Relaxed crystal structures

BaBe2(BO3)2 (P-1), relaxed in r2SCAN:
{"group": "P-1", "cell": {"a": 4.66, "b": 4.651, "c": 6.647, "alpha": 96.42, "beta": 73.3, "gamma": 116.64}, "sites": [["Ba", "1h", 0.5, 0.5, 0.5], ["Be", "2i", 0.8977, 0.1267, 0.1388], ["B", "2i", 0.2267, 0.7577, 0.2012], ["O", "2i", 0.0314, 0.845, 0.1204], ["O", "2i", 0.1053, 0.4398, 0.2513], ["O", "2i", 0.5049, -0.0175, 0.2541]]}

BaBe2(BO3)2 (C2), relaxed in r2SCAN:
{"group": "C2", "cell": {"a": 8.544, "b": 4.474, "c": 6.519, "beta": 104.8}, "sites": [["Ba", "2b", 0, 0.82, 0.5], ["Be", "4c", 0.7991, 0.3231, 0.1348], ["B", "4c", 0.6403, 0.7778, 0.209], ["O", "4c", 0.7305, 0.9692, 0.1111], ["O", "4c", 0.7126, 0.5106, 0.2816], ["O", "4c", 0.9934, 0.3416, 0.2404]]}

BaBe2(BO3)2 (C2/m), relaxed in r2SCAN:
{"group": "C2/m", "cell": {"a": 6.782, "b": 6.528, "c": 6.364, "beta": 121.11}, "sites": [["Ba", "2c", 0, 0, 0.5], ["Be", "4g", 0, 0.1812, 0], ["B", "4i", 0.4323, 0, 0.1825], ["O", "4i", 0.1965, 0, 0.0761], ["O", "8j", 0.5492, 0.182, 0.2319]]}
